Relaxed crystal structures

Pd4AuIn3 (P4/mmm), relaxed in r2SCAN+rVV10:
{"group": "P4/mmm", "cell": {"a": 4.516, "c": 6.589}, "sites": [["Pd", "4i", 0, 0.5, 0.2556], ["Au", "1a", 0, 0, 0], ["In", "1b", 0, 0, 0.5], ["In", "1c", 0.5, 0.5, 0], ["In", "1d", 0.5, 0.5, 0.5]]}

Au4In3Sn (Pmm2), relaxed in r2SCAN+rVV10:
{"group": "Pmm2", "cell": {"a": 3.692, "b": 4.271, "c": 10.557}, "sites": [["Au", "1a", 0, 0, 0], ["Au", "1b", 0, 0.5, 0.1862], ["Au", "1c", 0.5, 0, 0.5036], ["Au", "1d", 0.5, 0.5, 0.6846], ["In", "1a", 0, 0, 0.7348], ["In", "1b", 0, 0.5, 0.4489], ["In", "1c", 0.5, 0, 0.2406], ["Sn", "1d", 0.5, 0.5, 0.9482]]}

In3GaTe4 (I-42m), relaxed in r2SCAN:
{"group": "I-42m", "cell": {"a": 8.567, "c": 7.015}, "sites": [["In", "2a", 0, 0, 0], ["In", "4c", 0, 0.5, 0], ["Ga", "2b", 0, 0, 0.5], ["Te", "8i", 0.1737, 0.1737, 0.2675]]}

In3GaSb4 (I-42m), relaxed in r2SCAN+rVV10:
{"group": "I-42m", "cell": {"a": 6.419, "c": 12.813}, "sites": [["In", "2a", 0, 0, 0], ["In", "4d", 0, 0.5, 0.25], ["Ga", "2b", 0, 0, 0.5], ["Sb", "8i", 0.2384, 0.2384, 0.3794]]}

Au4HgIn3 (Pmm2), relaxed in r2SCAN+rVV10:
{"group": "Pmm2", "cell": {"a": 3.584, "b": 4.303, "c": 10.673}, "sites": [["Au", "1a", 0, 0, 0], ["Au", "1b", 0, 0.5, 0.1766], ["Au", "1c", 0.5, 0, 0.4919], ["Au", "1d", 0.5, 0.5, 0.6685], ["Hg", "1a", 0, 0, 0.7345], ["In", "1b", 0, 0.5, 0.4384], ["In", "1c", 0.5, 0, 0.2314], ["In", "1d", 0.5, 0.5, 0.9296]]}

Mg4ZnIn3 (P4/mmm), relaxed in r2SCAN+rVV10:
{"group": "P4/mmm", "cell": {"a": 3.16, "c": 16.938}, "sites": [["Mg", "2g", 0, 0, 0.1038], ["Mg", "2g", 0, 0, 0.3688], ["Zn", "1c", 0.5, 0.5, 0], ["In", "1d", 0.5, 0.5, 0.5], ["In", "2h", 0.5, 0.5, 0.2378]]}

Li4CdIn3 (P-4m2), relaxed in r2SCAN+rVV10:
{"group": "P-4m2", "cell": {"a": 4.738, "c": 6.782}, "sites": [["Li", "1a", 0, 0, 0], ["Li", "1c", 0.5, 0.5, 0.5], ["Li", "2g", 0, 0.5, 0.243], ["Cd", "1b", 0.5, 0.5, 0], ["In", "1d", 0, 0, 0.5], ["In", "2g", 0, 0.5, 0.7559]]}

Li4CdIn3 (Im-3m), relaxed in r2SCAN+rVV10:
{"group": "Im-3m", "cell": {"a": 6.651}, "sites": [["Cd", "2a", 0, 0, 0], ["In", "6b", 0, 0.5, 0.5], ["Li", "8c", 0.25, 0.25, 0.25]]}

ScRh4In3 (I4/mmm), relaxed in r2SCAN+rVV10:
{"group": "I4/mmm", "cell": {"a": 4.512, "c": 12.738}, "sites": [["Sc", "2a", 0, 0, 0], ["Rh", "8g", 0, 0.5, 0.1258], ["In", "2b", 0, 0, 0.5], ["In", "4e", 0, 0, 0.2496]]}

LiSr4In3 (R-3m), relaxed in r2SCAN+rVV10:
{"group": "R-3m", "cell": {"a": 5.737, "c": 28.144}, "sites": [["Li", "3a", 0, 0, 0], ["Sr", "6c", 0, 0, 0.1272], ["Sr", "6c", 0, 0, 0.3774], ["In", "3b", 0, 0, 0.5], ["In", "6c", 0, 0, 0.253]]}

LiSn (Fd-3m), relaxed in r2SCAN+rVV10:
{"group": "Fd-3m", "origin": 1, "cell": {"a": 7.144}, "sites": [["Sn", "8a", 0, 0, 0], ["Li", "8b", 0.5, 0.5, 0.5]]}
